Relaxed point defects in Ca3Cd2As2Se2 (R-3m)

Each is one defect in a periodic cell, named by the atoms that it adds and removes. Nearby atoms may have rearranged, and its site needn't be the most stable one. Unless it was free, the lattice is the bulk crystal's, which may come from another functional.

One Se vacancy (As14Ca21Cd14Se13), relaxed in r2SCAN+rVV10:
62
Lattice="10.7642 -3.7288 0 -19.3756 -3.7288 0 10.7642 -8.7006 -13.9084" pbc="T T T"
Ca -4.306 -12.428 -13.906
Ca 4.305 -12.43 -13.907
Ca 17.222 -12.429 -13.907
Ca 10.765 -8.702 -13.907
Se -2.145 -11.181 -12.256
Se 2.145 -11.182 -12.255
Se 10.762 -11.197 -12.256
Se -6.459 -11.187 -12.239
Se 6.462 -11.188 -12.243
Se 15.065 -11.188 -12.243
Se 19.376 -11.182 -12.244
Ca -8.612 -9.943 -10.575
Ca -4.305 -9.943 -10.576
Ca 0 -9.944 -10.579
Ca 4.303 -9.943 -10.576
Ca 8.612 -9.944 -10.575
Ca 12.915 -9.945 -10.575
Ca 17.223 -9.943 -10.576
As 0 -12.429 -8.863
As -6.459 -8.699 -8.862
As -2.153 -8.7 -8.863
As 2.152 -8.701 -8.859
As 6.457 -8.701 -8.864
As 10.763 -8.701 -8.862
As 15.069 -8.701 -8.865
Cd -2.153 -11.186 -7.894
Cd 2.151 -11.188 -7.89
Cd -4.305 -7.458 -7.892
Cd -0.001 -7.459 -7.888
Cd 4.305 -7.457 -7.892
Cd 8.608 -7.458 -7.891
Cd 12.918 -7.456 -7.891
Cd -10.762 -8.709 -6.003
Cd -6.456 -8.705 -6.003
Cd -2.145 -8.697 -6.002
Cd 2.148 -8.7 -6.001
Cd 6.462 -8.697 -6.005
Cd 0.001 -4.972 -6.008
Cd 4.301 -4.968 -6.005
As -12.916 -7.459 -5.042
As -8.611 -7.462 -5.035
As -4.301 -7.457 -5.038
As 4.303 -7.456 -5.038
As 8.618 -7.464 -5.023
As 0.002 -7.449 -5.019
As 2.146 -3.732 -5.022
Ca -15.069 -6.215 -3.326
Ca -10.765 -6.214 -3.325
Ca -6.457 -6.215 -3.327
Ca -2.155 -6.215 -3.32
Ca 2.155 -6.216 -3.32
Ca 6.459 -6.214 -3.326
Ca 10.763 -6.214 -3.319
Se -17.222 -4.973 -1.663
Se -12.918 -4.971 -1.663
Se -8.61 -4.974 -1.664
Se -4.307 -4.972 -1.663
Se 4.306 -4.973 -1.663
Se 8.611 -4.971 -1.661
Ca -10.763 -3.736 -0.005
Ca -2.161 -3.725 -0.005
Ca 2.158 -3.725 -0.005
